Relaxed structures: Ca3Al3Si2NbO14

In Ca3Al3Si2NbO14, a fraction x of the Al atoms was replaced by Ga. Every composition used one cell of 23 atoms with 3 of these sites, and the atoms and the lattice relaxed.

Ca3Al2GaSi2NbO14 (C2), relaxed in PBEsol:
{"group": "C2", "cell": {"a": 13.854, "b": 8.02, "c": 4.932, "beta": 90.39}, "sites": [["Al", "4c", 0.1273, 0.8735, 0.4996], ["Ca", "2a", 0, 0.576, 0], ["Ca", "4c", 0.2112, 0.214, 0.9962], ["Ga", "2b", 0, 0.2516, 0.5], ["Nb", "2a", 0, 0.9957, 0], ["O", "4c", 0.043, 0.8148, 0.2436], ["O", "4c", 0.073, 0.1519, 0.2366], ["O", "4c", 0.0789, 0.3976, 0.6935], ["O", "4c", 0.1122, 0.0252, 0.7578], ["O", "4c", 0.1605, 0.6899, 0.6826], ["O", "4c", 0.1658, 0.4999, 0.2214], ["O", "4c", 0.2344, 0.9195, 0.3159], ["Si", "4c", 0.1676, 0.502, 0.547]]}

Ca3AlGa2Si2NbO14 (C2), relaxed in PBEsol:
{"group": "C2", "cell": {"a": 13.956, "b": 8.03, "c": 4.951, "beta": 90.51}, "sites": [["Al", "2b", 0, 0.7449, 0.5], ["Ca", "2a", 0, 0.4233, 0], ["Ca", "4c", 0.213, 0.7913, 0.9965], ["Ga", "4c", 0.1259, 0.1269, 0.5], ["Nb", "2a", 0, 0.9953, 0], ["O", "4c", 0.0403, 0.1828, 0.7644], ["O", "4c", 0.0696, 0.8432, 0.7569], ["O", "4c", 0.0749, 0.6055, 0.3171], ["O", "4c", 0.1133, 0.9657, 0.2381], ["O", "4c", 0.1583, 0.3166, 0.3056], ["O", "4c", 0.168, 0.4996, 0.775], ["O", "4c", 0.2386, 0.0847, 0.6929], ["Si", "4c", 0.1658, 0.502, 0.4508]]}

Ca3Ga3Si2NbO14 (P321), relaxed in r2SCAN:
{"group": "P321", "cell": {"a": 8.097, "c": 4.98}, "sites": [["Ca", "3e", 0, 0.4236, 0], ["Ga", "3f", 0, 0.7456, 0.5], ["Nb", "1a", 0, 0, 0], ["O", "2d", "1/3", "2/3", 0.7695], ["O", "6g", 0.0832, 0.225, 0.763], ["O", "6g", 0.1554, 0.6792, 0.3097], ["Si", "2d", "1/3", "2/3", 0.4488]]}

Ca3Ga3Si2NbO14 (P321), relaxed in PBEsol:
{"group": "P321", "cell": {"a": 8.075, "c": 4.972}, "sites": [["Ca", "3e", 0, 0.4235, 0], ["Ga", "3f", 0, 0.7469, 0.5], ["Nb", "1a", 0, 0, 0], ["O", "2d", "1/3", "2/3", 0.7714], ["O", "6g", 0.0804, 0.2249, 0.7629], ["O", "6g", 0.154, 0.6785, 0.3066], ["Si", "2d", "1/3", "2/3", 0.4487]]}
